Relaxed point defects in PtIrZr (Pnma)

Each is one defect in a periodic cell, named by the atoms that it adds and removes. Nearby atoms may have rearranged, and its site needn't be the most stable one. Unless it was free, the lattice is the bulk crystal's, which may come from another functional.

One interstitial O atom (Ir8OPt8Zr8), relaxed in r2SCAN with the lattice free:
25
Lattice="5.6446 0 8.752 0.0401 4.0961 -8.7782 -0.0803 -0.0001 17.5564" pbc="T T T"
Pt 2.208 3.074 -2.288
Ir 2.044 3.086 0.621
Zr 4.765 3.064 0.793
Pt 0.627 1.024 2.068
Zr 1.925 3.094 3.444
Ir 4.904 3.049 3.64
Ir 0.813 1.024 4.958
Zr 3.649 1.024 5.205
Pt 2.168 3.071 6.49
Pt 5.012 3.026 6.64
Zr 0.836 1.024 7.809
Ir 3.543 1.024 8.058
Ir 2.004 3.059 9.4
Zr 4.725 3.081 9.571
Pt 0.486 1.024 10.673
Pt 3.545 1.024 10.843
Zr 1.884 3.051 12.222
Ir 4.864 3.096 12.419
O 2.169 1.024 12.773
Ir 0.519 1.024 14.037
Zr 3.799 1.024 14.038
Pt 4.972 3.119 15.418
Zr 0.851 1.024 16.711
Ir 3.555 1.024 16.802
Pt 3.341 1.024 19.79
